Relaxed point defects in MgNi2Bi4 (Cmcm)

Each is one defect in a periodic cell, named by the atoms that it adds and removes. Nearby atoms may have rearranged, and its site needn't be the most stable one. Unless it was free, the lattice is the bulk crystal's, which may come from another functional.

One Ni vacancy (Bi40Mg10Ni19), relaxed in r2SCAN+rVV10:
69
Lattice="-9.9927 -6.6248 0 19.9854 0 0 0 0 12.6585" pbc="T T T"
Bi -8.004 -5.801 1.486
Bi -4.009 -5.769 1.487
Bi 0 -5.799 1.517
Bi 4.009 -5.769 1.487
Bi 8.004 -5.801 1.486
Bi 0 -2.132 1.504
Bi 4.011 -2.086 1.504
Bi 15.975 -2.086 1.504
Bi 8.053 -2.063 1.585
Bi 11.933 -2.063 1.585
Ni -6.01 -6.484 3.165
Ni -1.997 -6.479 3.165
Ni 1.997 -6.479 3.165
Ni 6.01 -6.484 3.165
Ni 9.993 -6.488 3.165
Mg -2.015 -3.937 3.165
Mg 2.015 -3.937 3.165
Mg 6.006 -3.925 3.165
Mg 9.993 -3.879 3.165
Mg 13.98 -3.925 3.165
Ni -1.993 -1.396 3.165
Ni 1.993 -1.396 3.165
Ni 5.984 -1.362 3.165
Ni 14.001 -1.362 3.165
Bi 8.053 -2.063 4.744
Bi 11.933 -2.063 4.744
Bi -8.004 -5.801 4.843
Bi -4.009 -5.769 4.843
Bi 0 -5.799 4.812
Bi 4.009 -5.769 4.843
Bi 8.004 -5.801 4.843
Bi 0 -2.132 4.825
Bi 4.011 -2.086 4.825
Bi 15.975 -2.086 4.825
Bi -5.994 -4.533 7.836
Bi -1.996 -4.542 7.831
Bi 1.996 -4.542 7.831
Bi 5.994 -4.533 7.836
Bi 9.993 -4.532 7.84
Bi 2.001 -0.852 7.812
Bi 5.999 -0.852 7.811
Bi 9.993 -0.85 7.823
Bi 13.987 -0.852 7.811
Bi 17.984 -0.852 7.812
Ni -3.993 -5.248 9.494
Ni 0 -5.242 9.494
Ni 3.993 -5.248 9.494
Ni 7.994 -5.249 9.494
Ni 11.992 -5.249 9.494
Mg -3.994 -2.696 9.494
Mg 0 -2.694 9.494
Mg 3.994 -2.696 9.494
Mg 7.99 -2.697 9.494
Mg 11.996 -2.697 9.494
Ni 0 -0.144 9.494
Ni 4.001 -0.144 9.494
Ni 7.996 -0.144 9.494
Ni 11.99 -0.144 9.494
Ni 15.985 -0.144 9.494
Bi 9.993 -4.532 11.148
Bi -5.994 -4.533 11.152
Bi -1.996 -4.542 11.157
Bi 1.996 -4.542 11.157
Bi 5.994 -4.533 11.152
Bi 2.001 -0.852 11.176
Bi 5.999 -0.852 11.177
Bi 9.993 -0.85 11.165
Bi 13.987 -0.852 11.177
Bi 17.984 -0.852 11.176
